Relaxed structures from a DFT study of one V atom on free-standing graphene with a divacancy whose 4 rim atoms are replaced by N and O in turn

They can include metastable forms and reference structures, such as a clean host or a free molecule. Learned potentials proposed many of the starting structures, and made any amorphous part.

A slab (C66N2O2V, net moment 1 μB), relaxed in r2SCAN+rVV10:
71
Lattice="14.7285 0 0 -7.3642 12.7552 0 0 0 14" pbc="T T F"
C 3.076 3.925 6.604
C 5.531 3.896 6.614
C 1.857 4.641 6.613
C 4.309 4.612 6.579
C 6.762 4.592 6.638
C 1.838 6.048 6.589
C 4.295 6.02 6.564
C 6.752 6.001 6.639
C 3.067 6.736 6.564
C 5.523 6.708 6.598
C 0.61 6.755 6.631
C 3.053 8.144 6.586
C 5.504 8.114 6.63
C 0.599 8.164 6.637
C 4.285 8.831 6.62
C 1.831 8.86 6.62
C 9.225 0.346 6.728
C 4.264 0.369 6.739
C 6.744 0.354 6.703
C 4.295 1.793 6.685
C 6.763 1.769 6.685
C 9.241 1.758 6.737
C 3.08 2.52 6.672
C 5.529 2.481 6.654
C 8 2.468 6.699
C 7.993 3.881 6.686
C 0.633 3.951 6.708
C -0.6 4.646 6.742
C 9.221 4.587 6.716
C -3.068 6.026 6.732
C -0.617 6.046 6.692
C 9.213 6.002 6.72
C 7.978 6.71 6.703
C 10.429 6.729 6.735
C -1.851 6.754 6.714
C -1.86 8.169 6.714
C 6.728 8.805 6.727
C -0.632 8.874 6.685
C 4.281 10.235 6.689
C -0.639 10.288 6.7
C 1.833 10.275 6.663
C -1.88 10.998 6.736
C 0.599 10.987 6.689
C 3.066 10.962 6.698
C -1.864 12.41 6.723
C 0.617 12.402 6.706
C 3.098 12.387 6.748
C 11.712 0.287 6.839
C 11.746 1.729 6.841
C 1.855 1.821 6.781
C 10.487 2.451 6.774
C 0.67 2.572 6.795
C -1.819 3.907 6.792
C 10.46 3.873 6.751
C 11.669 4.605 6.751
C 7.962 8.11 6.758
C -4.308 8.151 6.757
C 9.18 8.848 6.803
C -3.099 8.882 6.752
C 6.691 10.183 6.814
C -3.125 10.305 6.774
C 5.506 10.935 6.799
C -4.385 11.026 6.841
C -4.351 12.468 6.831
N 1.847 0.449 6.929
C 12.92 2.52 6.871
C -5.559 10.236 6.88
N 5.514 12.307 6.942
O -0.55 1.895 7.028
O 7.912 10.861 7.043
V 0 0.002 7.437

A slab (C66N2O2V, net moment 1 μB), relaxed in r2SCAN+rVV10:
71
Lattice="14.7285 0 0 -7.3642 12.7552 0 0 0 14" pbc="T T F"
V -0.001 0.001 6.561
O -0.55 1.895 6.97
O 7.912 10.861 6.965
N 1.847 0.448 7.071
C 12.92 2.52 7.134
C -5.559 10.236 7.131
N 5.515 12.308 7.067
C 11.712 0.288 7.171
C 11.746 1.729 7.168
C 1.855 1.821 7.216
C 10.487 2.451 7.24
C 0.67 2.572 7.202
C -1.819 3.907 7.215
C 9.18 8.848 7.212
C 6.691 10.184 7.197
C -3.125 10.305 7.239
C 5.507 10.935 7.211
C -4.385 11.026 7.168
C -4.351 12.468 7.173
C 9.226 0.346 7.288
C 4.264 0.369 7.268
C 6.744 0.354 7.311
C 4.295 1.793 7.318
C 6.763 1.768 7.328
C 9.241 1.758 7.278
C 3.08 2.52 7.326
C 8 2.468 7.315
C 7.993 3.881 7.328
C 10.46 3.873 7.264
C 0.633 3.951 7.29
C -0.6 4.646 7.261
C 9.221 4.587 7.3
C 11.669 4.605 7.261
C -3.068 6.026 7.283
C -0.617 6.045 7.314
C 9.213 6.002 7.297
C 7.978 6.71 7.312
C 10.429 6.729 7.282
C -1.851 6.754 7.298
C 7.962 8.11 7.257
C -4.308 8.151 7.259
C -1.86 8.169 7.3
C 6.728 8.805 7.285
C -3.099 8.882 7.263
C -0.632 8.874 7.328
C 4.281 10.235 7.322
C -0.639 10.288 7.315
C -1.88 10.998 7.278
C 0.599 10.987 7.327
C 3.066 10.962 7.314
C -1.864 12.41 7.289
C 0.617 12.402 7.31
C 3.098 12.387 7.266
C 5.529 2.481 7.353
C 3.076 3.925 7.394
C 5.531 3.896 7.392
C 1.857 4.641 7.384
C 4.308 4.612 7.423
C 6.762 4.592 7.372
C 1.838 6.047 7.412
C 4.295 6.02 7.439
C 6.751 6.001 7.372
C 3.067 6.736 7.439
C 5.523 6.708 7.41
C 0.61 6.754 7.373
C 3.053 8.144 7.42
C 5.504 8.114 7.379
C 0.599 8.164 7.372
C 4.285 8.831 7.389
C 1.831 8.86 7.39
C 1.833 10.275 7.35
